Relaxed structures: Fm-3m CaSe(100) on Pnnm RuSb2(110)

5 cells of CaSe(100) on 3 of RuSb2(110), with [031] along [1-10]; the film is strained by +2.6% and −4.2% in the plane and +0.5% along its normal. The learned potential PET-MAD placed the film on the substrate, for up to three pairs of terminations. DFT then relaxed up to 6 Å on each side of the interface, with the rest of the substrate held and the rest of the film rigid, and the same atoms of each slab alone.

The interface (35 Ca, 30 Ru, 60 Sb and 35 Se atoms), relaxed in r2SCAN+rVV10:
160
Lattice="0 8.9645 0 -9.6037 0 0 0 0 56" pbc="T T F"
Sb -6.402 3.891 7.011
Sb -3.2 3.891 7.011
Sb 0.001 3.891 7.011
Sb -8.001 8.887 7.955
Sb -4.799 8.887 7.955
Sb -1.598 8.887 7.955
Ru -8.003 2.451 8.64
Ru -4.802 2.451 8.64
Ru -1.601 2.451 8.64
Ru -6.402 6.933 8.727
Ru -3.201 6.933 8.727
Ru 0 6.933 8.727
Sb -8 4.994 9.537
Sb -4.798 4.994 9.537
Sb -1.597 4.994 9.537
Sb -9.602 1.89 10.702
Sb -6.401 1.89 10.702
Sb -3.199 1.89 10.702
Sb -6.402 8.002 11.099
Sb -3.201 8.002 11.099
Sb 0 8.002 11.099
Sb -8.003 4.89 12.368
Sb -4.802 4.89 12.368
Sb -1.601 4.89 12.368
Ru -6.403 2.922 13.153
Ru -3.201 2.922 13.153
Ru 0 2.922 13.153
Ru -8.003 7.405 13.153
Ru -4.802 7.405 13.153
Ru -1.601 7.405 13.153
Sb -8.003 0.955 13.938
Sb -4.802 0.955 13.938
Sb -1.601 0.955 13.938
Sb -6.403 6.853 15.199
Sb -3.201 6.853 15.199
Sb 0 6.853 15.199
Sb -6.403 3.994 15.559
Sb -3.201 3.994 15.559
Sb 0 3.994 15.559
Sb -8.003 0.928 16.82
Sb -4.802 0.928 16.82
Sb -1.601 0.928 16.82
Ru -8.003 3.442 17.605
Ru -4.802 3.442 17.605
Ru -1.601 3.442 17.605
Ru -6.403 7.925 17.605
Ru -3.201 7.925 17.605
Ru 0 7.925 17.605
Sb -8.003 5.957 18.39
Sb -4.802 5.957 18.39
Sb -1.601 5.957 18.39
Sb -6.403 2.891 19.651
Sb -3.201 2.891 19.651
Sb 0 2.891 19.651
Sb -6.403 0.032 20.011
Sb -3.201 0.032 20.011
Sb 0 0.032 20.011
Sb -8.003 5.93 21.272
Sb -4.802 5.93 21.272
Sb -1.601 5.93 21.272
Ru -6.403 3.962 22.057
Ru -3.201 3.962 22.057
Ru 0 3.962 22.057
Ru -8.003 8.445 22.057
Ru -4.802 8.445 22.057
Ru -1.601 8.445 22.057
Sb -8.003 1.994 22.842
Sb -4.802 1.994 22.842
Sb -1.601 1.994 22.842
Sb -9.602 7.819 24.072
Sb -6.394 7.852 24.1
Sb -3.205 7.889 24.128
Sb -9.601 4.976 24.47
Sb -6.376 5.007 24.496
Sb -3.223 5.03 24.498
Sb -8.015 1.91 25.735
Sb -4.833 1.894 25.669
Sb -1.526 1.91 25.681
Ru -9.59 8.862 26.384
Ru -6.392 8.889 26.438
Ru -3.19 0.022 26.488
Ru -7.989 4.469 26.518
Ru -1.595 4.46 26.504
Ru -4.821 4.417 26.585
Sb -7.985 6.996 27.235
Sb -1.615 7.026 27.3
Sb -4.8 6.986 27.44
Sb -3.111 2.911 28.045
Sb -6.476 3.207 28.273
Sb -0.051 4.619 28.537
Se -0.403 2.51 31.088
Se -6.226 4.344 31.061
Ca -5.224 7.043 31.089
Ca -1.409 8.771 31.128
Se -4.27 0.736 31.18
Ca -7.119 1.587 31.168
Se -2.39 6.093 31.172
Se -8.121 7.909 31.159
Ca -3.294 3.398 31.276
Ca -9.101 5.273 31.424
Ca -4.274 0.711 34.109
Se -7.153 1.641 34.124
Ca -0.424 2.506 34.119
Ca -6.186 4.311 34.142
Ca -2.385 6.122 34.124
Se -5.25 6.989 34.105
Ca -8.107 7.917 34.116
Se -1.387 8.796 34.11
Se -3.312 3.413 34.159
Se -9.074 5.206 34.225
Se -4.274 0.726 37.097
Ca -7.155 1.623 37.097
Se -0.432 2.519 37.097
Ca -3.313 3.416 37.097
Se -6.194 4.312 37.097
Ca -9.076 5.209 37.097
Se -2.353 6.105 37.097
Ca -5.234 7.002 37.097
Se -8.115 7.898 37.097
Ca -1.393 8.794 37.097
Ca -4.274 0.726 40.072
Se -7.155 1.623 40.072
Ca -0.432 2.519 40.072
Se -3.313 3.416 40.072
Ca -6.194 4.312 40.072
Se -9.076 5.209 40.072
Ca -2.353 6.105 40.072
Se -5.234 7.002 40.072
Ca -8.115 7.898 40.072
Se -1.393 8.794 40.072
Se -4.274 0.726 43.047
Ca -7.155 1.623 43.047
Se -0.432 2.519 43.047
Ca -3.313 3.416 43.047
Se -6.194 4.312 43.047
Ca -9.076 5.209 43.047
Se -2.353 6.105 43.047
Ca -5.234 7.002 43.047
Se -8.115 7.898 43.047
Ca -1.393 8.794 43.047
Ca -4.265 0.726 46.032
Se -7.154 1.625 45.993
Ca -0.424 2.519 46.032
Se -3.312 3.418 45.993
Ca -6.186 4.312 46.032
Se -9.075 5.211 45.993
Ca -2.345 6.105 46.032
Se -5.233 7.004 45.993
Ca -8.107 7.898 46.032
Se -1.392 8.796 45.993
Ca -7.149 1.623 48.895
Ca -3.308 3.416 48.895
Ca -9.07 5.209 48.895
Ca -5.229 7.002 48.895
Ca -1.387 8.794 48.895
Se -4.269 0.727 49.015
Se -0.428 2.519 49.015
Se -6.19 4.312 49.015
Se -2.348 6.105 49.015
Se -8.111 7.898 49.015

The strained slab of Fm-3m CaSe(100) alone (35 Ca and 35 Se atoms), relaxed in r2SCAN+rVV10:
70
Lattice="0 8.9645 0 -9.6037 0 0 0 0 32" pbc="T T F"
Se -4.258 0.719 7.061
Se -0.418 2.512 7.06
Se -6.18 4.305 7.06
Se -2.339 6.098 7.061
Se -8.101 7.89 7.06
Ca -7.136 1.615 7.18
Ca -3.296 3.408 7.18
Ca -9.059 5.2 7.18
Ca -5.217 6.994 7.18
Ca -1.374 8.786 7.18
Ca -4.259 0.718 10.036
Ca -0.418 2.512 10.036
Ca -6.18 4.304 10.036
Ca -2.339 6.097 10.037
Ca -8.101 7.891 10.036
Se -7.142 1.616 10.078
Se -3.301 3.409 10.079
Se -9.063 5.202 10.078
Se -5.222 6.995 10.078
Se -1.38 8.788 10.078
Se -4.262 0.721 13.023
Ca -7.143 1.617 13.023
Se -0.421 2.513 13.023
Ca -3.302 3.41 13.023
Se -6.183 4.306 13.023
Ca -9.064 5.203 13.023
Se -2.341 6.099 13.023
Ca -5.223 6.996 13.023
Se -8.104 7.892 13.023
Ca -1.381 8.789 13.023
Ca -4.262 0.721 15.997
Se -7.143 1.617 15.997
Ca -0.421 2.513 15.997
Se -3.302 3.41 15.997
Ca -6.183 4.306 15.997
Se -9.064 5.203 15.997
Ca -2.341 6.099 15.997
Se -5.223 6.996 15.997
Ca -8.104 7.892 15.997
Se -1.381 8.789 15.997
Se -4.262 0.721 18.972
Ca -7.143 1.617 18.972
Se -0.421 2.513 18.972
Ca -3.302 3.41 18.972
Se -6.183 4.306 18.972
Ca -9.064 5.203 18.972
Se -2.341 6.099 18.972
Ca -5.223 6.996 18.972
Se -8.104 7.892 18.972
Ca -1.381 8.789 18.972
Se -7.142 1.619 21.918
Se -3.301 3.412 21.918
Se -9.063 5.205 21.918
Se -5.221 6.998 21.918
Se -1.38 8.791 21.918
Ca -4.254 0.72 21.957
Ca -0.412 2.513 21.957
Ca -6.174 4.306 21.957
Ca -2.333 6.099 21.957
Ca -8.095 7.892 21.957
Ca -7.138 1.617 24.82
Ca -3.296 3.41 24.82
Ca -9.059 5.203 24.82
Ca -5.217 6.996 24.82
Ca -1.376 8.789 24.82
Se -4.258 0.721 24.94
Se -0.416 2.514 24.94
Se -6.178 4.306 24.94
Se -2.337 6.099 24.94
Se -8.099 7.892 24.94
